Relaxed structures: W(110) on Ga2O3(100) (β-gallia structure)

The metal film is strained to fit the substrate, and the learned potential PET-MAD placed it. DFT then relaxed the substrate's upper half and the film's two nearest planes, with the rest of the film rigid.

The substrate's slab alone (32 Ga and 48 O atoms), relaxed in r2SCAN+rVV10:
80
Lattice="3.0323 5.7942 0 -9.0968 5.7942 0 0 0 30.0471" pbc="T T F"
O -3.031 3.113 5.521
O 0.002 3.113 5.521
O -6.066 5.622 5.5
O -3.034 5.622 5.5
O -0.001 5.622 5.5
O -6.063 8.907 5.521
O -3.031 8.907 5.521
O -6.066 11.416 5.5
Ga -4.549 4.37 5.765
Ga -1.517 4.37 5.765
Ga 1.515 4.371 5.765
Ga -4.549 10.165 5.765
Ga 0.001 1.465 6.404
Ga -6.063 7.26 6.404
Ga -3.031 7.26 6.404
Ga 0.001 7.26 6.404
O -1.515 1.456 7.475
O -7.58 7.25 7.475
O -4.548 7.25 7.475
O -1.515 7.25 7.475
O -4.548 4.403 7.658
O -1.515 4.403 7.658
O 1.517 4.403 7.658
O -4.548 10.197 7.658
Ga -6.064 4.366 8.669
Ga -3.032 4.366 8.669
Ga 0.001 4.366 8.669
Ga -6.064 10.161 8.669
Ga -1.516 1.556 9.451
O -3.032 2.764 9.529
O 0 2.764 9.529
Ga -7.581 7.35 9.451
Ga -4.548 7.35 9.451
Ga -1.516 7.35 9.451
O -6.064 8.558 9.529
O -3.032 8.558 9.529
O 0 0.158 9.618
O -6.064 5.952 9.618
O -3.032 5.952 9.618
O 0 5.952 9.618
O -1.517 1.33 11.445
O -7.582 7.124 11.445
O -4.55 7.124 11.445
O -1.517 7.124 11.445
O -4.55 4.547 11.51
O -1.518 4.547 11.51
O 1.514 4.547 11.51
O -4.55 10.342 11.51
Ga -6.066 5.748 11.637
Ga -3.034 5.748 11.637
Ga -0.002 5.748 11.637
Ga -6.066 11.542 11.637
Ga -4.55 2.939 12.362
Ga -1.517 2.939 12.362
Ga 1.515 2.939 12.362
Ga -4.55 8.733 12.362
O -3.034 2.902 13.379
O -0.001 2.902 13.379
O -6.066 8.697 13.379
O -3.034 8.697 13.379
O -0.003 0.045 13.585
O -6.067 5.839 13.585
O -3.035 5.839 13.585
O -0.003 5.839 13.585
Ga -7.584 5.826 14.648
Ga -4.551 5.826 14.648
Ga -1.519 5.826 14.648
Ga 1.513 5.826 14.648
Ga -3.035 2.922 15.268
Ga -0.003 2.922 15.268
Ga -6.067 8.716 15.268
Ga -3.035 8.716 15.268
O -1.519 1.671 15.532
O -4.551 4.178 15.514
O -1.519 4.178 15.514
O 1.514 4.178 15.514
O -7.583 7.466 15.532
O -4.551 7.466 15.532
O -1.519 7.466 15.532
O -4.551 9.972 15.514

The strained film alone (40 W atoms), relaxed in r2SCAN+rVV10:
40
Lattice="3.0323 5.7942 0 -9.0968 5.7942 0 0 0 30.0471" pbc="T T F"
W -2.169 1.658 17.803
W 0.56 2.238 17.803
W -3.382 3.976 17.803
W -0.653 4.555 17.803
W 2.076 5.135 17.803
W -7.324 5.714 17.803
W -4.595 6.294 17.803
W -1.866 6.873 17.803
W -5.808 8.611 17.803
W -3.079 9.191 17.803
W -0.199 0.789 19.984
W -1.412 3.106 19.984
W 1.317 3.686 19.984
W -5.354 4.845 19.984
W -2.625 5.424 19.984
W 0.104 6.003 19.984
W -6.566 7.162 19.984
W -3.837 7.742 19.984
W -1.108 8.321 19.984
W -5.05 10.059 19.984
W -2.171 1.657 22.237
W 0.558 2.237 22.237
W -3.384 3.975 22.237
W -0.654 4.554 22.237
W 2.075 5.134 22.237
W -7.325 5.713 22.237
W -4.596 6.292 22.237
W -1.867 6.872 22.237
W -5.809 8.61 22.237
W -3.08 9.19 22.237
W -0.2 0.788 24.472
W -1.413 3.106 24.472
W 1.317 3.685 24.472
W -5.354 4.844 24.472
W -2.625 5.423 24.472
W 0.104 6.003 24.472
W -6.567 7.162 24.472
W -3.838 7.741 24.472
W -1.109 8.321 24.472
W -5.051 10.059 24.472
